Relaxed structures from a DFT study of these cases:
- the reaction Al* + F* + H(Me2amd)(g) → Al(Me2amd)* + HF(g) (Me2amd = N,N'-dimethylacetamidinate) at a top Al atom (originally bonded to 2 O and 2 F) on amorphous Al2O3 with 7.2 F per nm²
- the reaction Al(Me2amd)* + 2 F* → Al vacancy + AlF2(Me2amd)(g) (Me2amd = N,N'-dimethylacetamidinate) at a top Al atom (originally bonded to 2 O and 2 F) on amorphous Al2O3 with 7.2 F per nm²
- the reaction Al* + 3 F* → Al vacancy + AlF3(g) at a top Al atom (originally bonded to 2 O and 2 F) on amorphous Al2O3 with 7.2 F per nm²
- the reaction Al* + 3 F* + H(Me2amd)(g) → Al vacancy + AlF2(Me2amd)(g) + HF(g) (Me2amd = N,N'-dimethylacetamidinate) at a top Al atom (originally bonded to 2 O and 2 F) on amorphous Al2O3 with 7.2 F per nm²
- a top Al atom (originally bonded to 2 O and 2 F) carrying 1 Me2amd (the surface has 1 F fewer; Me2amd = N,N'-dimethylacetamidinate) on amorphous Al2O3 with 7.2 F per nm²

They can include metastable forms and reference structures, such as a clean host or a free molecule. Learned potentials proposed many of the starting structures, and made any amorphous part.

A slab (Al36C4F7H15N2O53), relaxed in r2SCAN+rVV10 with the first 52 atoms held:
117
Lattice="10.3634 0 0 -0.0736 10.699 0 0 0 30" pbc="T T F"
H 0.559 4.656 6
H 9.607 0.713 6.199
H 5.632 10.403 6.731
O 0.467 5.129 6.829
O 9.748 10.666 6.761
H 9.216 6.821 7.071
O 5.081 10.394 7.52
H 5.85 3.325 7.611
H 1.074 0.032 7.696
O 8.667 6.339 7.703
O 9.895 2.857 7.856
O 7.309 9.059 7.923
O 7.394 1.112 8.008
O 5.21 2.731 8.013
O 2.407 3.369 8.13
Al 9.449 4.684 8.081
Al 1.776 5.05 8.104
O 2.843 6.349 8.106
Al 8.641 10.293 8.097
O 1.708 0.529 8.281
Al 1.059 2.227 8.485
Al 5.694 1.061 8.626
O 7.882 4.029 8.639
O 9.609 8.793 8.656
Al 8.473 2.212 8.85
Al 5.698 9.097 8.78
Al 8.071 7.672 8.858
O 3.776 9.044 9.201
Al 3.864 3.176 9.336
O 0.419 4.942 9.326
O 9.387 0.712 9.424
Al 3.141 7.388 9.432
O 4.031 1.361 9.509
O 6.329 7.542 9.528
Al 2.936 10.63 9.5
O 5.972 10.427 9.972
Al 6.879 4.149 10.114
O 0.801 2.328 10.245
O 5.134 4.168 10.174
Al 10.305 8.272 10.16
O 1.593 7.613 10.329
O 9.011 7.104 10.36
O 7.605 2.534 10.503
O 2.728 4.054 10.619
Al 0.226 0.58 10.739
O 4.096 6.629 10.674
Al 0.954 4.024 10.781
O 1.936 10.629 10.955
O 7.274 5.504 11.122
Al 5.875 6.843 11.183
O 9.971 9.604 11.252
Al 4.009 4.947 11.604
Al 5.918 10.088 11.638
Al 8.888 5.875 11.679
O 10.039 4.484 11.912
Al 1.984 7.363 12.048
Al 8.076 1.843 12.074
O 9.793 1.292 12.222
O 6.345 8.448 12.223
O 2.368 5.765 12.426
O 6.955 0.551 12.549
O 4.432 10.583 12.511
O 5.285 5.883 12.579
O 0.325 7.532 12.736
Al 2.605 10.474 12.687
Al 10.038 9.213 12.952
O 2.357 1.585 13.15
O 2.795 8.582 13.075
O 8.007 3.171 13.192
O 3.73 3.97 13.176
O 8.708 5.915 13.493
Al 0.64 1.342 13.559
O 0.902 10.295 13.603
Al 9.59 4.089 13.784
Al 5.521 0.54 13.866
Al 2.437 4.959 14.028
Al 7.026 8.604 13.956
O 8.757 8.71 13.962
O 5.499 2.272 14.135
Al 3.669 2.461 14.07
Al 5.203 5.929 14.291
Al 10.168 6.765 14.312
O 0.678 5.19 14.381
O 10.33 2.574 14.549
Al 6.988 3.141 14.677
Al 2.846 7.935 14.745
F 3.912 0.725 14.833
O 3.514 6.289 14.799
O 6.517 7.119 14.771
O 6.352 10.046 14.83
O 6.202 4.71 15.06
Al 7.719 5.739 15.074
F 2.73 3.47 15.242
F 1.138 7.702 15.19
O 8.571 4.163 15.366
O 7.682 1.822 15.724
F 9.087 6.718 15.784
F 3.513 8.941 15.854
Al 9.343 2.483 16.109
H 1.899 0.322 16.258
Al 7.055 0.268 16.279
H 1.492 2.022 16.519
N 10.191 0.751 16.628
C 1.265 1.006 16.831
N 8.328 10.047 17.125
C 9.642 10.33 17.148
F 5.741 0.495 17.263
H 1.202 9.392 17.41
F 9.764 3.222 17.548
H 8.147 7.951 17.509
H 10.187 8.333 17.728
C 0.197 9.349 17.819
H 1.547 0.933 17.883
H 6.731 8.939 17.888
C 7.822 8.914 17.908
H 0.268 9.583 18.886
H 8.126 8.978 18.955

A slab (Al36C4F7H15N2O53), relaxed in r2SCAN+rVV10 with the first 52 atoms held:
117
Lattice="10.3634 0 0 -0.0736 10.699 0 0 0 30" pbc="T T F"
H 0.559 4.656 6
H 9.607 0.713 6.199
H 5.632 10.403 6.731
O 0.467 5.129 6.829
O 9.748 10.666 6.761
H 9.216 6.821 7.071
O 5.081 10.394 7.52
H 5.85 3.325 7.611
H 1.074 0.032 7.696
O 8.667 6.339 7.703
O 9.895 2.857 7.856
O 7.309 9.059 7.923
O 7.394 1.112 8.008
O 5.21 2.731 8.013
O 2.407 3.369 8.13
Al 9.449 4.684 8.081
Al 1.776 5.05 8.104
O 2.843 6.349 8.106
Al 8.641 10.293 8.097
O 1.708 0.529 8.281
Al 1.059 2.227 8.485
Al 5.694 1.061 8.626
O 7.882 4.029 8.639
O 9.609 8.793 8.656
Al 8.473 2.212 8.85
Al 5.698 9.097 8.78
Al 8.071 7.672 8.858
O 3.776 9.044 9.201
Al 3.864 3.176 9.336
O 0.419 4.942 9.326
O 9.387 0.712 9.424
Al 3.141 7.388 9.432
O 4.031 1.361 9.509
O 6.329 7.542 9.528
Al 2.936 10.63 9.5
O 5.972 10.427 9.972
Al 6.879 4.149 10.114
O 0.801 2.328 10.245
O 5.134 4.168 10.174
Al 10.305 8.272 10.16
O 1.593 7.613 10.329
O 9.011 7.104 10.36
O 7.605 2.534 10.503
O 2.728 4.054 10.619
Al 0.226 0.58 10.739
O 4.096 6.629 10.674
Al 0.954 4.024 10.781
O 1.936 10.629 10.955
O 7.274 5.504 11.122
Al 5.875 6.843 11.183
O 9.971 9.604 11.252
Al 4.009 4.947 11.604
Al 5.905 10.113 11.645
Al 8.893 5.873 11.675
O 10.039 4.486 11.913
Al 1.983 7.347 12.044
Al 8.098 1.845 12.069
O 9.824 1.338 12.192
O 6.341 8.447 12.198
O 2.364 5.745 12.419
O 6.951 0.569 12.546
O 5.283 5.877 12.579
O 4.431 10.574 12.565
O 0.322 7.514 12.705
Al 2.583 10.466 12.697
Al 10.026 9.199 12.955
O 2.819 8.546 13.07
O 8.02 3.149 13.219
O 3.727 3.968 13.2
O 2.322 1.539 13.268
O 8.672 5.881 13.488
O 0.945 10.227 13.568
Al 0.53 1.263 13.658
Al 9.601 4.103 13.783
Al 5.523 0.523 13.921
Al 7.023 8.498 13.89
O 8.774 8.492 13.942
Al 2.4 4.957 14.03
Al 3.651 2.451 14.096
O 5.499 2.262 14.151
Al 5.155 5.879 14.289
Al 10.09 6.817 14.297
F 9.192 0.274 14.381
O 0.649 5.24 14.385
O 0.002 2.631 14.61
Al 6.984 3.137 14.686
Al 2.811 7.921 14.741
O 3.479 6.273 14.81
O 6.461 7.09 14.768
O 6.502 10.02 14.782
F 3.984 0.701 14.944
O 6.182 4.69 15.076
Al 7.688 5.737 15.073
F 1.095 7.737 15.187
F 2.735 3.482 15.273
O 8.562 4.193 15.38
Al 7.938 0.175 15.564
O 7.703 1.886 15.804
F 9.032 6.709 15.807
F 3.504 8.906 15.864
Al 9.366 2.672 16.174
H 1.519 2.296 16.745
H 1.996 0.596 16.76
N 10.264 0.973 16.897
N 8.531 10.085 17.062
C 1.298 1.327 17.183
H 6.877 8.868 17.398
C 9.757 10.534 17.406
F 9.75 3.449 17.608
H 8.409 8.046 17.675
C 7.886 8.997 17.792
H 1.218 9.526 17.834
H 1.482 1.41 18.256
C 0.261 9.723 18.319
H 10.171 8.776 18.587
H 7.8 9.226 18.856
H 0.479 10.282 19.232

A slab (Al36C4F7H15N2O53), relaxed in r2SCAN+rVV10 with the first 52 atoms held:
117
Lattice="10.3634 0 0 -0.0736 10.699 0 0 0 30" pbc="T T F"
H 0.559 4.656 6
H 9.607 0.713 6.199
H 5.632 10.403 6.731
O 0.467 5.129 6.829
O 9.748 10.666 6.761
H 9.216 6.821 7.071
O 5.081 10.394 7.52
H 5.85 3.325 7.611
H 1.074 0.032 7.696
O 8.667 6.339 7.703
O 9.895 2.857 7.856
O 7.309 9.059 7.923
O 7.394 1.112 8.008
O 5.21 2.731 8.013
O 2.407 3.369 8.13
Al 9.449 4.684 8.081
Al 1.776 5.05 8.104
O 2.843 6.349 8.106
Al 8.641 10.293 8.097
O 1.708 0.529 8.281
Al 1.059 2.227 8.485
Al 5.694 1.061 8.626
O 7.882 4.029 8.639
O 9.609 8.793 8.656
Al 8.473 2.212 8.85
Al 5.698 9.097 8.78
Al 8.071 7.672 8.858
O 3.776 9.044 9.201
Al 3.864 3.176 9.336
O 0.419 4.942 9.326
O 9.387 0.712 9.424
Al 3.141 7.388 9.432
O 4.031 1.361 9.509
O 6.329 7.542 9.528
Al 2.936 10.63 9.5
O 5.972 10.427 9.972
Al 6.879 4.149 10.114
O 0.801 2.328 10.245
O 5.134 4.168 10.174
Al 10.305 8.272 10.16
O 1.593 7.613 10.329
O 9.011 7.104 10.36
O 7.605 2.534 10.503
O 2.728 4.054 10.619
Al 0.226 0.58 10.739
O 4.096 6.629 10.674
Al 0.954 4.024 10.781
O 1.936 10.629 10.955
O 7.274 5.504 11.122
Al 5.875 6.843 11.183
O 9.971 9.604 11.252
Al 4.009 4.947 11.604
Al 5.924 10.083 11.647
Al 8.889 5.899 11.679
O 10.046 4.525 11.907
Al 1.967 7.347 12.042
Al 8.099 1.827 12.071
O 9.801 1.279 12.21
O 6.385 8.44 12.238
O 2.354 5.755 12.412
O 6.984 0.524 12.557
O 5.286 5.878 12.585
O 4.446 10.54 12.565
O 0.299 7.514 12.693
Al 2.594 10.445 12.683
Al 10.042 9.199 12.937
O 2.815 8.54 13.051
O 8.049 3.141 13.232
O 3.674 3.977 13.18
O 2.34 1.494 13.253
O 8.686 5.896 13.508
O 0.949 10.209 13.548
Al 0.547 1.247 13.658
Al 9.672 4.206 13.754
Al 5.548 0.535 13.89
O 5.444 2.295 13.901
Al 2.407 4.984 14.033
Al 7.064 8.578 13.97
O 8.825 8.567 14.007
Al 3.622 2.453 14.055
Al 5.187 5.957 14.295
Al 10.088 6.895 14.326
O 0.152 2.779 14.429
O 0.673 5.344 14.414
Al 6.84 3.144 14.549
Al 2.821 7.95 14.731
F 9.529 0.684 14.814
O 3.5 6.303 14.808
O 6.524 7.106 14.793
O 6.451 10.042 14.863
F 4.052 0.799 14.974
O 6.189 4.707 15.048
Al 7.722 5.698 15.089
F 1.104 7.805 15.198
F 2.747 3.484 15.277
O 8.63 4.137 15.408
Al 9.189 2.365 15.618
O 7.428 1.887 15.687
F 9.037 6.69 15.841
F 3.56 8.949 15.803
Al 7.108 0.277 16.318
H 0.669 3.519 17.221
H 7.631 8.637 17.246
N 9.872 1.787 17.26
N 8.577 10.503 17.294
F 5.893 0.212 17.443
H 9.342 8.539 17.618
C 9.658 0.558 17.738
H 1.576 2.096 17.708
C 0.608 2.595 17.797
C 8.441 9.129 17.791
H 1.108 10.441 18.286
C 0.241 0.023 18.77
H 0.441 2.864 18.844
H 8.173 9.096 18.85
H 10.141 9.852 19.286
H 0.48 0.789 19.505

A slab (Al36C4F7H15N2O53), relaxed in r2SCAN+rVV10 with the first 52 atoms held:
117
Lattice="10.3634 0 0 -0.0736 10.699 0 0 0 30" pbc="T T F"
H 0.559 4.656 6
H 9.607 0.713 6.199
H 5.632 10.403 6.731
O 0.467 5.129 6.829
O 9.748 10.666 6.761
H 9.216 6.821 7.071
O 5.081 10.394 7.52
H 5.85 3.325 7.611
H 1.074 0.032 7.696
O 8.667 6.339 7.703
O 9.895 2.857 7.856
O 7.309 9.059 7.923
O 7.394 1.112 8.008
O 5.21 2.731 8.013
O 2.407 3.369 8.13
Al 9.449 4.684 8.081
Al 1.776 5.05 8.104
O 2.843 6.349 8.106
Al 8.641 10.293 8.097
O 1.708 0.529 8.281
Al 1.059 2.227 8.485
Al 5.694 1.061 8.626
O 7.882 4.029 8.639
O 9.609 8.793 8.656
Al 8.473 2.212 8.85
Al 5.698 9.097 8.78
Al 8.071 7.672 8.858
O 3.776 9.044 9.201
Al 3.864 3.176 9.336
O 0.419 4.942 9.326
O 9.387 0.712 9.424
Al 3.141 7.388 9.432
O 4.031 1.361 9.509
O 6.329 7.542 9.528
Al 2.936 10.63 9.5
O 5.972 10.427 9.972
Al 6.879 4.149 10.114
O 0.801 2.328 10.245
O 5.134 4.168 10.174
Al 10.305 8.272 10.16
O 1.593 7.613 10.329
O 9.011 7.104 10.36
O 7.605 2.534 10.503
O 2.728 4.054 10.619
Al 0.226 0.58 10.739
O 4.096 6.629 10.674
Al 0.954 4.024 10.781
O 1.936 10.629 10.955
O 7.274 5.504 11.122
Al 5.875 6.843 11.183
O 9.971 9.604 11.252
Al 4.009 4.947 11.604
Al 5.945 10.063 11.621
Al 8.891 5.892 11.678
O 10.025 4.493 11.92
Al 8.033 1.807 12.084
Al 1.959 7.349 12.06
O 9.744 1.277 12.195
O 6.401 8.421 12.237
O 2.324 5.732 12.389
O 4.41 10.49 12.366
O 6.893 0.534 12.596
O 5.282 5.881 12.579
O 0.276 7.495 12.686
Al 2.607 10.413 12.766
Al 10.027 9.182 12.931
O 2.789 8.502 13.137
O 3.739 4.029 13.2
O 2.278 1.516 13.253
O 7.847 3.084 13.266
O 8.661 5.869 13.506
Al 0.468 1.227 13.642
O 0.913 10.209 13.552
Al 9.668 4.23 13.788
Al 5.331 0.293 13.883
Al 3.462 2.54 13.995
Al 2.373 5.045 14.029
Al 7.052 8.504 13.973
O 8.814 8.536 14.008
O 5.133 2.012 14.271
Al 5.152 5.907 14.287
Al 10.033 6.911 14.339
O 0.088 2.759 14.407
O 0.65 5.367 14.418
Al 6.626 2.992 14.55
F 3.658 10.602 14.619
F 9.442 0.671 14.78
O 3.474 6.292 14.801
O 6.499 7.032 14.793
Al 2.787 7.954 14.844
O 6.389 9.949 14.85
O 6.132 4.616 15.021
Al 7.685 5.615 15.08
F 2.618 3.525 15.226
F 1.036 7.814 15.209
O 8.662 4.141 15.429
Al 9.11 2.364 15.599
O 7.367 1.871 15.704
F 8.973 6.672 15.835
F 3.409 8.623 16.211
Al 7.029 0.246 16.279
N 9.801 1.74 17.23
H 0.633 3.447 17.18
F 5.74 0.23 17.323
H 7.502 8.616 17.26
N 8.471 10.471 17.282
H 9.211 8.503 17.637
C 9.563 0.52 17.718
H 1.506 2.01 17.7
C 0.547 2.532 17.767
C 8.317 9.105 17.799
H 0.97 10.314 18.284
H 0.376 2.821 18.808
C 0.054 10.675 18.764
H 8.047 9.092 18.858
H 9.982 9.854 19.321
H 0.418 0.757 19.463
